Relaxed surfaces of InTi7Si8Pt8 (F-43m)

Miller indices refer to the conventional cell with roughly a = 11.8 Å. A slab's termination, or an adsorbate's site, needn't be the most stable one. Unless it was free, the lattice is the bulk crystal's, which may come from another functional.

A (111) slab (2 In, 16 Pt, 16 Si and 14 Ti atoms), relaxed in r2SCAN with the first 24 atoms held:
48
Lattice="8.3458 0 0 -4.1729 7.2277 0 0 0 26.6289" pbc="T T F"
Si 0 2.434 10.739
Si -2.065 6.011 10.739
Si 2.065 6.011 10.739
Si 4.173 2.409 10.757
Pt 2.161 1.248 11.578
Pt 6.185 1.248 11.578
Pt 4.173 4.732 11.578
Pt 0 4.818 11.61
In 0 0 12.461
Ti -2.082 3.617 12.465
Ti 2.082 3.617 12.465
Ti 0 7.222 12.465
Si 2.108 1.217 14.182
Si 6.238 1.217 14.182
Si 0 4.818 14.164
Si 4.173 4.793 14.182
Pt -2.086 3.614 15.016
Pt 2.086 3.614 15.016
Pt 0 7.227 15.016
Pt 0 0 15.108
Ti 0 2.415 15.864
Ti 4.173 2.409 15.868
Ti -2.082 6.02 15.864
Ti 2.082 6.02 15.864
Si 0 0 7.719
Si 4.173 0.002 7.712
Si 2.088 3.613 7.712
Si 6.258 3.613 7.712
Pt 0 2.41 8.257
Pt 4.173 2.409 8.261
Pt -2.086 6.023 8.257
Pt 2.086 6.023 8.257
Ti 2.088 1.205 9.016
Ti 6.258 1.205 9.016
Ti 0 4.818 9.007
Ti 4.173 4.817 9.016
Si 0 0 17.607
Si -2.08 3.618 17.58
Si 2.08 3.618 17.58
Si 0 7.22 17.58
Pt 0 2.334 18.366
Pt 4.173 2.409 18.413
Pt -2.152 6.061 18.366
Pt 2.152 6.061 18.366
Ti 2.111 1.219 19.14
Ti 6.235 1.219 19.14
Ti 4.173 4.79 19.14
In 0 4.818 19.505

A (511) slab (5 In, 40 Pt, 40 Si and 35 Ti atoms), relaxed in r2SCAN with the first 48 atoms held:
120
Lattice="8.3458 0 0 -4.1729 21.6831 0 0 0 25.4957" pbc="T T F"
Si 4.173 14.464 10.728
Si 2.065 3.593 10.751
Si 6.281 3.593 10.751
Si 0 14.455 10.757
Pt 2.087 10.039 11.041
Pt 6.259 10.039 11.041
Pt 4.173 20.879 11.041
Pt 0 20.938 11.112
Ti 0 5.62 11.331
In 4.173 5.622 11.325
Ti -2.091 16.468 11.326
Ti 2.091 16.468 11.326
Si 2.065 7.65 11.899
Si 6.281 7.65 11.899
Si 0 18.462 11.922
Si 4.173 18.471 11.893
Pt -2.012 14.068 12.126
Pt 2.012 14.068 12.126
Pt 4.173 3.126 12.207
Pt 0 3.213 12.178
Ti 0 9.637 12.461
Ti 4.173 9.639 12.454
Ti -2.091 20.474 12.459
Ti 2.091 20.474 12.459
Si 0 0.811 12.999
Si 4.173 0.803 13.029
Si -2.065 11.624 13.023
Si 2.065 11.624 13.023
Pt 0 7.227 13.313
Pt -2.087 18.069 13.312
Pt 2.087 18.069 13.312
Pt 4.173 7.285 13.384
Ti 2.082 2.815 13.598
Ti 6.264 2.815 13.598
Ti 0 13.651 13.603
In 4.173 13.652 13.596
Si 0 4.818 14.164
Si 4.173 4.81 14.194
Si -2.065 15.681 14.17
Si 2.065 15.681 14.17
Pt 2.161 0.416 14.397
Pt 6.185 0.416 14.397
Pt 0 11.244 14.449
Pt 4.173 11.157 14.479
Ti 2.082 6.822 14.731
Ti 6.264 6.822 14.731
Ti 0 17.668 14.732
Ti 4.173 17.67 14.726
Si 0 2.908 7.781
Si 4.173 2.921 7.792
Ti 2.093 4.586 7.783
Ti 6.253 4.586 7.783
Si -2.1 13.777 7.775
Si 2.1 13.777 7.775
Ti 0 15.363 7.788
Ti 4.173 15.434 7.762
Pt -2.251 19.547 7.829
Pt 2.251 19.547 7.829
Pt 4.173 8.689 7.87
Pt 0 8.763 7.875
Si 4.173 6.291 8.405
Si 0 6.357 8.415
Si -2.132 17.112 8.46
Si 2.132 17.112 8.46
Pt 2.083 2.128 8.802
Pt 6.263 2.128 8.802
Pt 0 12.979 8.826
Pt 4.173 12.978 8.806
Ti 2.084 8.413 9.126
Ti 6.262 8.413 9.126
In 0 19.273 9.125
Ti 4.173 19.222 9.154
Si 4.173 10.534 9.545
Si -2.124 21.38 9.541
Si 2.124 21.38 9.541
Si 0 10.548 9.57
Pt 1.991 6.017 9.876
Pt 6.354 6.017 9.876
Pt 0 16.78 9.906
Pt 4.173 16.836 9.962
Ti 0 1.576 10.184
Ti 4.173 1.582 10.19
Ti -2.09 12.416 10.189
Ti 2.09 12.416 10.189
Si 0 8.816 15.282
Si 4.173 8.845 15.35
Si -2.056 19.671 15.311
Si 2.056 19.671 15.311
Pt 2.083 4.412 15.508
Pt 6.263 4.412 15.508
Pt 0 15.232 15.539
Pt 4.173 15.299 15.64
Ti 2.098 10.864 15.837
Ti 6.248 10.864 15.837
Ti 0 21.67 15.899
In 4.173 21.594 15.983
Si 0 12.904 16.439
Si 2.088 2.108 16.453
Si 6.258 2.108 16.453
Pt 2.111 8.462 16.635
Pt 6.235 8.462 16.635
Si 4.173 12.887 16.594
Pt 4.173 19.087 16.746
Pt 0 19.259 16.691
Ti 4.173 4.284 17.026
Ti -2.087 15.032 17.033
Ti 2.087 15.032 17.033
Ti 0 4.33 17.055
Si 2.085 5.998 17.472
Si 6.261 5.998 17.472
Si 0 16.785 17.495
Pt 4.173 1.79 17.647
Si 4.173 16.763 17.612
Pt 0 1.963 17.682
Pt -2.019 12.502 17.672
Pt 2.019 12.502 17.672
Ti 4.173 7.403 17.787
Ti -2.057 18.314 17.849
Ti 2.057 18.314 17.849
In 0 10.001 17.924

A (110) slab (3 In, 24 Pt, 24 Si and 21 Ti atoms), relaxed in r2SCAN:
72
Lattice="8.3458 0 0 0 11.8028 0 0 0 27.2281" pbc="T T F"
Ti 2.078 2.944 7.429
Ti 6.268 2.944 7.429
Pt 0 4.361 7.597
Pt 4.173 4.364 7.579
Si 2.085 5.632 7.702
Si 6.261 5.632 7.702
In 0 11.663 9.073
Ti 4.173 11.72 9.449
Pt 2.156 1.495 9.475
Pt 6.19 1.495 9.475
Si 0 2.891 9.516
Si 4.173 2.874 9.453
Ti 0 5.99 9.455
Ti 4.173 6 9.458
Pt 2.091 7.42 9.499
Pt 6.255 7.42 9.499
Si 4.173 8.817 9.56
Si 0 8.718 9.725
Pt 4.173 4.402 11.443
Si 2.055 0.036 11.546
Si 6.291 0.036 11.546
Ti 2.081 2.984 11.511
Ti 6.265 2.984 11.511
Pt 0 4.468 11.541
Si 2.068 5.934 11.534
Si 6.278 5.934 11.534
Ti 2.117 8.938 11.546
Ti 6.229 8.938 11.546
Pt 0 10.346 11.582
Pt 4.173 10.421 11.562
Ti 0 0.07 13.614
Ti 4.173 0.08 13.614
Pt 2.082 1.538 13.614
Pt 6.264 1.538 13.614
Si 0 3.006 13.614
Si 4.173 2.974 13.614
In 4.173 5.933 13.614
Ti 0 5.958 13.614
Pt 2.014 7.481 13.614
Pt 6.332 7.481 13.614
Si 0 8.909 13.614
Si 4.173 8.922 13.614
Pt 0 10.346 15.646
Si 2.055 0.036 15.682
Si 6.291 0.036 15.682
Ti 2.081 2.984 15.717
Ti 6.265 2.984 15.717
Pt 0 4.468 15.687
Si 2.068 5.934 15.694
Si 6.278 5.934 15.694
Ti 2.117 8.938 15.682
Ti 6.229 8.938 15.682
Pt 4.173 10.421 15.666
Pt 4.173 4.402 15.785
Si 0 8.718 17.504
Si 0 2.891 17.712
Pt 2.091 7.42 17.729
Pt 6.255 7.42 17.729
Si 4.173 8.817 17.668
Pt 2.156 1.495 17.753
Pt 6.19 1.495 17.753
Si 4.173 2.874 17.775
Ti 0 5.99 17.774
Ti 4.173 6 17.77
Ti 4.173 11.72 17.779
In 0 11.663 18.155
Si 2.085 5.632 19.526
Si 6.261 5.632 19.526
Pt 0 4.361 19.631
Pt 4.173 4.364 19.649
Ti 2.078 2.944 19.799
Ti 6.268 2.944 19.799

A (100) slab (2 In, 16 Pt, 16 Si and 14 Ti atoms), relaxed in r2SCAN with the first 24 atoms held:
48
Lattice="8.3458 0 0 0 8.3458 0 0 0 25.0335" pbc="T T F"
Pt 2.161 0 10.247
Pt 6.185 0 10.247
Pt 2.086 4.173 10.3
Pt 6.26 4.173 10.3
In 0 0 11.776
Ti 4.173 0 11.782
Si 2.108 2.108 11.776
Si 6.238 2.108 11.776
Ti 0 4.173 11.769
Ti 4.173 4.173 11.776
Si 2.108 6.238 11.776
Si 6.238 6.238 11.776
Pt 4.173 2.086 13.251
Pt 0 2.161 13.304
Pt 0 6.185 13.304
Pt 4.173 6.26 13.251
Si 4.173 0 14.726
Ti 2.091 2.082 14.726
Ti 6.255 2.082 14.726
Si 0 4.173 14.726
Si 4.173 4.173 14.696
Ti 2.091 6.264 14.726
Ti 6.255 6.264 14.726
Si 0 0 14.757
Pt 0 2.107 7.558
Pt 4.173 2.107 7.562
Pt 0 6.238 7.558
Pt 4.173 6.24 7.562
Si 0 0 8.726
Si 4.173 0 8.743
Si 0 4.173 8.797
Si 4.173 4.173 8.791
Ti 2.086 2.087 8.877
Ti 6.259 2.087 8.877
Ti 2.086 6.259 8.877
Ti 6.26 6.259 8.877
Pt 2.109 8.333 16.134
Pt 6.236 8.333 16.134
Pt 2.038 4.182 16.186
Pt 6.308 4.182 16.186
In 4.173 5.64 17.478
Si 1.28 6.282 17.497
Si 7.066 6.282 17.497
Ti 4.173 0.318 17.643
Si 2.084 2.046 17.618
Si 6.262 2.046 17.618
Ti 0 0.25 17.69
Ti 0 3.668 17.668

A (210) slab (4 In, 32 Pt, 32 Si and 28 Ti atoms), relaxed in r2SCAN with the first 40 atoms held:
96
Lattice="11.8028 0 0 -5.9014 13.1959 0 0 0 26.5056" pbc="T T F"
Pt 7.43 4.595 11.238
Pt 1.476 4.618 11.308
Pt 4.373 11.146 11.333
Pt -1.476 11.216 11.309
Ti 2.951 2.642 11.963
Si 5.901 2.612 11.955
Ti 8.852 2.636 11.975
Si 0 2.667 11.983
Si -2.951 9.237 11.969
Ti -0.007 9.237 11.969
Si 2.951 9.237 11.969
Ti 5.908 9.237 11.969
Pt 7.377 0.66 12.629
Pt -1.476 7.258 12.628
Pt 4.373 7.329 12.605
Pt 1.528 0.683 12.7
Ti 0 5.278 13.288
Si 2.92 5.278 13.288
In 5.901 5.278 13.288
Si 8.883 5.278 13.288
Ti -2.951 11.87 13.285
Si 0 11.89 13.261
Ti 2.951 11.882 13.291
Si 5.901 11.863 13.316
Pt -1.476 3.298 13.948
Pt -4.426 9.897 13.947
Pt 1.528 9.873 13.877
Pt 4.373 3.228 13.972
Ti -0.007 1.32 14.608
Si 2.951 1.32 14.608
Ti 5.908 1.32 14.608
Si 8.852 1.32 14.608
Ti -2.951 7.921 14.602
Si 0 7.89 14.594
Ti 2.951 7.915 14.614
Si 5.901 7.945 14.622
Pt -1.528 12.607 15.244
Pt 1.476 5.938 15.269
Pt 7.43 5.962 15.339
Pt 4.426 12.537 15.268
Pt 7.603 3.309 7.642
Pt 4.518 9.848 7.59
Si -3.276 7.4 8.016
Ti 5.971 7.887 8.03
Ti 8.952 1.292 8.127
Si 3.161 7.972 8.204
Si 6.173 1.441 8.26
In -1.011 8.682 8.356
Pt -1.488 5.881 8.832
Pt 4.445 6.001 8.819
Pt 1.554 12.629 8.835
Ti 0.195 3.886 9.336
Si 2.991 3.98 9.339
Ti 5.866 3.986 9.327
Ti 2.948 10.578 9.333
Si 9.034 3.952 9.402
Si 5.929 10.536 9.385
Si 0.151 10.725 9.474
Ti -3.257 10.883 9.512
Pt 1.431 8.581 9.944
Pt 4.469 2.01 10.004
Pt 10.386 1.998 10.015
Pt 7.401 8.583 10.019
In -5.539 13.152 10.129
Si 0.031 6.577 10.641
Si 5.924 6.607 10.647
Ti 5.88 0.015 10.672
Si 3.045 0.076 10.733
Ti 2.9 6.606 10.652
Ti 8.837 6.599 10.693
Si 3.053 13.189 10.708
Ti 1.555 12.44 15.573
Si 0.129 3.91 15.918
Ti 8.814 3.957 15.914
Si 3.028 10.421 15.864
Si -2.814 10.528 15.856
Ti 5.862 10.566 15.903
Si 5.885 3.946 16.009
Ti 3.129 4.094 16.032
Pt 7.291 1.963 16.449
Pt 1.542 1.962 16.464
Pt -1.466 8.487 16.597
Pt 4.463 8.546 16.563
Si -5.589 13.065 16.958
In 0.281 10.443 17.081
Ti 5.591 6.338 17.153
Si -2.787 6.509 17.182
Ti 0.205 6.638 17.216
Si 2.904 6.629 17.223
Si 5.72 0.131 17.269
Ti -2.851 13.164 17.252
Pt -1.337 4.671 17.679
Pt -4.308 11.104 17.684
Si 6.16 9.046 18.219
Ti -2.988 9.146 18.472
Pt 7.47 7.101 18.821

A (100) slab (2 In, 16 Pt, 16 Si and 14 Ti atoms), relaxed in r2SCAN with the first 20 atoms held:
48
Lattice="8.3458 0 0 0 8.3458 0 0 0 26.5028" pbc="T T F"
In 0 0 11.776
Ti 4.173 0 11.782
Si 2.108 2.108 11.776
Si 6.238 2.108 11.776
Ti 0 4.173 11.769
Ti 4.173 4.173 11.776
Si 2.108 6.238 11.776
Si 6.238 6.238 11.776
Pt 4.173 2.086 13.251
Pt 0 2.161 13.304
Pt 0 6.185 13.304
Pt 4.173 6.26 13.251
Si 4.173 0 14.726
Ti 2.091 2.082 14.726
Ti 6.255 2.082 14.726
Si 0 4.173 14.726
Si 4.173 4.173 14.696
Ti 2.091 6.264 14.726
Ti 6.255 6.264 14.726
Si 0 0 14.757
Pt 0 2.068 7.619
Pt 4.173 2.116 7.61
Pt 4.173 6.239 7.628
Si 0 4.229 8.819
Si 4.173 4.212 8.838
Ti 1.81 6.255 8.808
Ti 6.536 6.255 8.808
Si 0 8.255 8.765
Si 4.173 8.311 8.774
Ti 2.073 2.086 8.904
Ti 6.272 2.086 8.904
Pt 2.094 4.188 10.319
Pt 6.252 4.188 10.319
Pt 2.179 8.319 10.256
Pt 6.166 8.319 10.256
Pt 2.038 4.176 16.145
Pt 6.308 4.176 16.145
Pt 2.109 8.341 16.18
Pt 6.237 8.341 16.18
Si 2.034 2.067 17.619
Si 6.312 2.067 17.619
Si 2.041 6.269 17.588
Si 6.305 6.269 17.588
Ti 0 0.262 17.7
Ti 4.173 0.419 17.665
Ti 0 3.87 17.673
In 4.173 4.129 17.893
Pt 0 6.27 18.759

A (211) slab (5 In, 40 Pt, 40 Si and 35 Ti atoms), relaxed in r2SCAN with the first 60 atoms held:
120
Lattice="8.3458 0 0 0 20.443 0 0 0 29.1456" pbc="T T F"
Si 2.065 11.907 12.143
Si 6.281 11.907 12.143
Pt 2.012 14.511 12.113
Pt 6.334 14.511 12.113
Si 2.108 1.721 12.168
Si 6.238 1.721 12.168
Pt 2.086 4.259 12.156
Pt 6.26 4.259 12.156
Ti 2.082 6.811 12.153
Ti 6.264 6.811 12.153
Ti 2.091 17.04 12.159
Ti 6.255 17.04 12.159
Si 0 8.536 13.336
Pt 0 0.882 13.447
Pt 4.173 0.851 13.361
Ti 0 3.411 13.355
Ti 4.173 3.407 13.361
Si 4.173 8.518 13.361
Pt 4.173 10.982 13.361
Pt 0 11.074 13.361
Ti 0 13.625 13.366
In 4.173 13.629 13.361
Si 0 18.722 13.386
Si 4.173 18.739 13.361
Pt 2.161 7.697 14.522
Pt 6.185 7.697 14.522
Si 2.108 5.093 14.553
Si 6.238 5.093 14.553
Ti 2.082 10.225 14.568
Ti 6.264 10.225 14.568
Si 2.065 15.35 14.578
Si 6.281 15.35 14.578
Pt 2.087 17.888 14.565
Pt 6.259 17.888 14.565
Ti 2.091 20.439 14.563
Ti 6.255 20.439 14.563
Si 4.173 1.721 15.745
Si 0 1.704 15.77
Pt 0 4.167 15.77
Pt 4.173 4.259 15.771
In 0 6.814 15.77
Ti 4.173 6.811 15.775
Si 0 11.925 15.77
Si 4.173 11.907 15.795
Pt 0 14.48 15.77
Ti 0 17.036 15.77
Ti 4.173 17.04 15.764
Pt 4.173 14.511 15.856
Pt 2.012 0.882 16.931
Pt 6.334 0.882 16.931
Ti 2.091 3.411 16.977
Ti 6.255 3.411 16.977
Si 2.108 8.536 16.987
Si 6.238 8.536 16.987
Pt 2.086 11.074 16.974
Pt 6.26 11.074 16.974
Ti 2.082 13.625 16.972
Ti 6.264 13.625 16.972
Si 2.065 18.722 16.962
Si 6.281 18.722 16.962
Si 2.098 15.785 8.005
Si 6.248 15.785 8.005
Ti 0 17.252 8.38
Ti 4.173 17.277 8.362
Pt 0 14.65 8.672
Pt 4.173 14.652 8.681
Si 0 12.144 8.873
Si 4.173 12.15 8.888
Si 2.105 18.248 9.596
Si 6.24 18.248 9.596
Ti 2.085 13.672 9.729
Ti 6.26 13.672 9.729
Pt 2.086 11.148 9.779
Pt 6.26 11.148 9.779
Si 2.09 8.663 10.105
Si 6.256 8.663 10.105
In 0 0.141 10.867
Ti 0 10.24 10.891
Ti 4.173 10.242 10.908
Pt 0 17.884 10.948
Ti 4.173 0.146 11.017
Pt 0 7.711 11.011
Pt 4.173 7.708 11.019
Si 0 15.381 10.987
Si 4.173 15.417 11
Pt 4.173 18.004 10.984
Si 0 5.234 11.282
Si 4.173 5.237 11.283
Pt 4.173 17.806 18.142
Ti 0 20.399 18.084
Si 4.173 5.094 18.199
Pt 4.173 7.673 18.179
Ti 0 10.233 18.162
Ti 4.173 10.229 18.157
Si 0 15.338 18.183
Si 4.173 15.355 18.203
Pt 0 17.891 18.163
Si 0 5.055 18.258
Pt 0 7.708 18.286
In 4.173 0.097 18.378
Pt 2.107 4.382 19.253
Pt 6.239 4.382 19.253
Ti 2.089 6.842 19.339
Ti 6.257 6.842 19.339
Pt 2.156 14.516 19.322
Pt 6.19 14.516 19.322
Ti 2.064 17.021 19.258
Ti 6.282 17.021 19.258
Si 2.074 11.974 19.362
Si 6.272 11.974 19.362
Pt 0 11.042 20.542
Pt 4.173 11.123 20.535
Ti 4.173 13.623 20.495
Si 4.173 8.554 20.601
Si 0 8.534 20.658
In 0 13.779 20.835
Pt 2.108 7.858 21.6
Pt 6.238 7.858 21.6
Ti 2.097 10.313 21.609
Ti 6.249 10.313 21.609

A (311) slab (3 In, 24 Pt, 24 Si and 21 Ti atoms), relaxed in r2SCAN with the first 28 atoms held:
72
Lattice="8.3458 0 0 -4.1729 13.84 0 0 0 26.6535" pbc="T T F"
Ti 0 3.777 11.783
Ti 4.173 3.775 11.789
Ti -2.082 10.699 11.791
Ti 2.082 10.699 11.791
Pt 4.173 1.257 12.234
Pt -2.161 8.201 12.186
Pt 2.161 8.201 12.186
Pt 0 1.303 12.314
Si 2.108 5.642 12.67
Si 6.238 5.642 12.67
Si 0 12.582 12.679
Si 4.173 12.569 12.706
Ti 2.091 0.625 13.566
Ti 6.255 0.625 13.566
In 0 7.549 13.568
Ti 4.173 7.546 13.574
Pt 0 4.943 14.029
Pt 4.173 5.033 14.014
Pt -2.086 11.953 14.013
Pt 2.086 11.953 14.013
Si 4.173 2.529 14.43
Si 0 2.516 14.458
Si -2.108 9.456 14.467
Si 2.108 9.456 14.467
Ti 2.091 4.408 15.35
Ti 6.255 4.408 15.35
Ti 0 11.326 15.342
Ti 4.173 11.324 15.348
Si -2.074 8.715 7.925
Si 2.074 8.715 7.925
Ti 0 10.25 8.028
Ti 4.173 10.222 8.049
Pt 0 7.719 8.797
Pt 4.173 7.716 8.789
Si -2.068 11.443 9.055
Si 2.068 11.443 9.055
Si 0 5.284 9.437
Si 4.173 5.275 9.422
In 0 0.124 9.897
Ti 4.173 0.156 10.045
Ti -2.088 6.939 9.992
Ti 2.088 6.939 9.992
Pt 2.093 4.455 10.478
Pt 6.253 4.455 10.478
Pt 4.173 11.315 10.458
Pt 0 11.435 10.475
Si 2.109 1.917 10.881
Si 6.237 1.917 10.881
Si 0 8.896 10.929
Si 4.173 8.859 10.923
Pt 2.013 1.909 15.722
Pt 6.333 1.909 15.722
Pt 4.173 8.813 15.789
Pt 0 8.865 15.889
Si -2.073 13.264 16.203
Si 2.073 13.264 16.203
Si 0 6.248 16.332
Si 4.173 6.279 16.265
Ti 0 1.27 17.05
Ti -2.089 8.196 17.082
Ti 2.089 8.196 17.082
In 4.173 1.493 17.34
Pt 2.11 5.76 17.424
Pt 6.236 5.76 17.424
Pt 0 12.564 17.529
Pt 4.173 12.644 17.51
Si 4.173 10.116 18.026
Si 0 10.108 18.081
Ti -2.096 12.03 18.709
Ti 2.096 12.03 18.709
Pt -2.106 9.608 19.12
Pt 2.106 9.608 19.12

A (511) slab (5 In, 40 Pt, 40 Si and 35 Ti atoms), relaxed in r2SCAN with the first 44 atoms held:
120
Lattice="8.3458 0 0 -4.1729 21.6831 0 0 0 26.0808" pbc="T T F"
Pt 2.161 8.447 11.02
Pt 6.185 8.447 11.02
Pt 4.173 19.188 11.101
Pt 0 19.274 11.071
Ti 0 4.017 11.348
Ti 4.173 4.015 11.355
Ti -2.082 14.852 11.353
Ti 2.082 14.852 11.353
Si 2.108 6.002 11.916
Si 6.238 6.002 11.916
Si 0 16.873 11.893
Si 4.173 16.865 11.922
Pt 4.173 1.605 12.207
Pt -2.086 12.448 12.206
Pt 2.086 12.448 12.206
Pt 0 1.664 12.278
In 0 8.031 12.49
Ti 4.173 8.029 12.497
Ti -2.082 18.877 12.492
Ti 2.082 18.877 12.492
Si 2.108 10.059 13.064
Si 6.238 10.059 13.064
Si 0 20.88 13.058
Si 4.173 20.872 13.088
Pt 4.173 5.622 13.343
Pt -2.161 16.478 13.291
Pt 2.161 16.478 13.291
Pt 0 5.535 13.373
Ti 2.091 1.2 13.625
Ti 6.255 1.2 13.625
Ti 0 12.048 13.62
Ti 4.173 12.046 13.626
Si 0 3.212 14.194
Si 4.173 3.221 14.164
Si -2.108 14.033 14.188
Si 2.108 14.033 14.188
Pt 4.173 9.636 14.478
Pt 0 9.695 14.549
Pt -2.086 20.479 14.477
Pt 2.086 20.479 14.477
Ti 2.091 5.225 14.763
Ti 6.255 5.225 14.763
In 0 16.062 14.762
Ti 4.173 16.06 14.768
Si 0 1.336 7.765
Si 4.173 1.497 7.829
Ti 1.925 3.061 7.811
Ti 6.42 3.061 7.811
In 4.173 13.598 7.774
Pt 4.173 7.005 7.889
Pt 0 7.211 7.893
Pt -2.058 17.937 7.904
Pt 2.058 17.937 7.904
Ti 0 13.844 8.015
Si 4.173 4.66 8.483
Si 0 4.813 8.488
Si -2.065 15.548 8.464
Si 2.065 15.548 8.464
Pt 2.176 0.61 8.791
Pt 6.17 0.61 8.791
Pt 4.173 11.171 8.908
Pt 0 11.386 8.945
Ti 4.173 17.663 9.134
Ti 2.074 6.806 9.151
Ti 6.272 6.806 9.151
Ti 0 17.649 9.159
Si 4.173 8.811 9.555
Si 0 8.958 9.577
Si -2.05 19.784 9.552
Si 2.05 19.784 9.552
Pt 2.08 4.399 9.966
Pt 6.266 4.399 9.966
Pt 0 15.235 10.004
Pt 4.173 15.286 9.991
Ti 2.1 10.825 10.225
Ti 6.245 10.825 10.225
In 4.173 21.646 10.209
Ti 0 21.658 10.223
Si 2.1 2.046 10.815
Si 6.246 2.046 10.815
Si 0 12.874 10.814
Si 4.173 12.875 10.779
Si 0 7.228 15.337
Si 4.173 7.235 15.334
Si -2.104 18.121 15.36
Si 2.104 18.121 15.36
Pt 2.026 2.813 15.551
Pt 6.32 2.813 15.551
Pt 0 13.534 15.617
Pt 4.173 13.62 15.567
Ti 2.109 9.259 15.868
Ti 6.237 9.259 15.868
Ti 0 20.051 15.923
Ti 4.173 20.083 15.92
Si 2.103 0.461 16.469
Si 6.243 0.461 16.469
Si 0 11.277 16.524
Si 4.173 11.313 16.595
Pt 2.1 6.843 16.712
Pt 6.246 6.843 16.712
Pt 4.173 17.677 16.706
Pt 0 17.701 16.795
Ti 0 2.602 17.079
Ti -2.099 13.447 17.068
Ti 2.099 13.447 17.068
In 4.173 2.875 17.329
Si 1.937 4.465 17.544
Si 6.409 4.465 17.544
Si 4.173 15.21 17.527
Pt 4.173 0.169 17.632
Si 0 15.181 17.581
Pt 0 0.152 17.676
Pt -2.04 10.834 17.724
Pt 2.04 10.834 17.724
Ti -2.081 16.767 17.849
Ti 2.081 16.767 17.849
Ti 4.173 5.861 17.878
Ti 0 6.335 18.184
Si -1.229 8.552 18.386
Si 1.229 8.552 18.386

A (331) slab (4 In, 32 Pt, 32 Si and 28 Ti atoms), relaxed in r2SCAN with the first 48 atoms held:
96
Lattice="8.3458 0 0 4.1729 18.1893 0 0 0 27.5453" pbc="T T F"
Si 2.108 1.431 11.369
Si 6.238 1.431 11.369
Si 4.173 10.531 11.391
Si 8.346 10.501 11.398
Pt 4.173 0 11.73
Pt 2.087 9.095 11.729
Pt 6.259 9.095 11.729
Pt 4.173 18.121 11.668
Ti 4.173 7.665 12.066
Ti 8.346 7.659 12.067
Ti 6.264 16.754 12.072
Ti 10.428 16.754 12.072
Si 4.173 4.787 12.744
Si 8.346 4.816 12.737
Si 6.238 13.886 12.765
Si 10.454 13.886 12.765
Pt 2.161 3.402 13.071
Pt 6.185 3.402 13.071
Pt 4.173 12.445 13.082
Pt 8.346 12.411 13.168
Ti 4.173 1.908 13.423
In 8.346 1.915 13.421
Ti 6.255 11.008 13.417
Ti 10.437 11.008 13.417
Si 2.065 8.132 14.077
Si 6.281 8.132 14.077
Si 4.173 17.202 14.105
Si 8.346 17.232 14.098
Pt 4.173 6.633 14.376
Pt 8.346 6.701 14.438
Pt 6.26 15.797 14.437
Pt 10.432 15.797 14.437
Ti 2.082 5.266 14.78
Ti 6.264 5.266 14.78
Ti 4.173 14.36 14.775
Ti 8.346 14.366 14.774
Si 4.173 11.518 15.445
Si 2.108 2.398 15.473
Si 6.238 2.398 15.473
Si 8.346 11.488 15.452
Pt 4.173 0.957 15.79
Pt 6.334 10.103 15.778
Pt 10.358 10.103 15.778
Pt 8.346 0.923 15.876
In 4.173 8.616 16.129
Ti 8.346 8.61 16.131
Ti 6.264 17.71 16.125
Ti 10.428 17.71 16.125
Si 2.088 0.208 7.703
Si 6.258 0.208 7.703
Pt 4.173 17.123 7.9
Pt 8.346 17.132 7.91
Ti 6.267 15.715 8.096
Ti 10.424 15.715 8.096
Si 4.173 3.677 9.02
Si 8.346 3.673 9.024
Pt 2.087 2.345 9.066
Pt 6.259 2.345 9.066
Ti 4.173 0.95 9.338
Ti 8.346 0.945 9.342
Si 4.173 16.146 10.093
Si 8.346 16.171 10.137
Pt 4.173 5.713 10.443
Pt 8.346 5.717 10.44
Si 2.089 7.032 10.397
Si 6.257 7.032 10.397
In 8.346 13.102 10.402
Pt 6.198 14.821 10.43
Pt 10.494 14.821 10.43
Ti 2.087 4.303 10.676
Ti 6.259 4.303 10.676
Ti 4.173 13.244 10.735
Si 4.173 5.465 16.584
Si 8.346 5.582 16.696
Si 6.268 14.819 16.808
Si 10.424 14.819 16.808
Pt 2.086 4.284 17.122
Pt 6.26 4.284 17.122
Pt 8.346 13.34 17.053
Pt 4.173 13.4 17.126
Ti 6.242 12.018 17.366
Ti 10.45 12.018 17.366
Ti 4.173 2.888 17.496
Ti 8.346 2.903 17.478
Si 8.346 18.075 18.131
Si 4.173 18.115 18.161
Pt 6.188 16.756 18.452
Pt 10.504 16.756 18.452
Ti 4.173 15.292 18.729
In 8.346 15.182 19.071
Si 2.09 2.964 19.286
Si 6.256 2.964 19.286
Pt 4.173 1.747 19.68
Pt 8.346 1.767 19.69
Ti 2.091 0.407 20.15
Ti 6.255 0.407 20.15
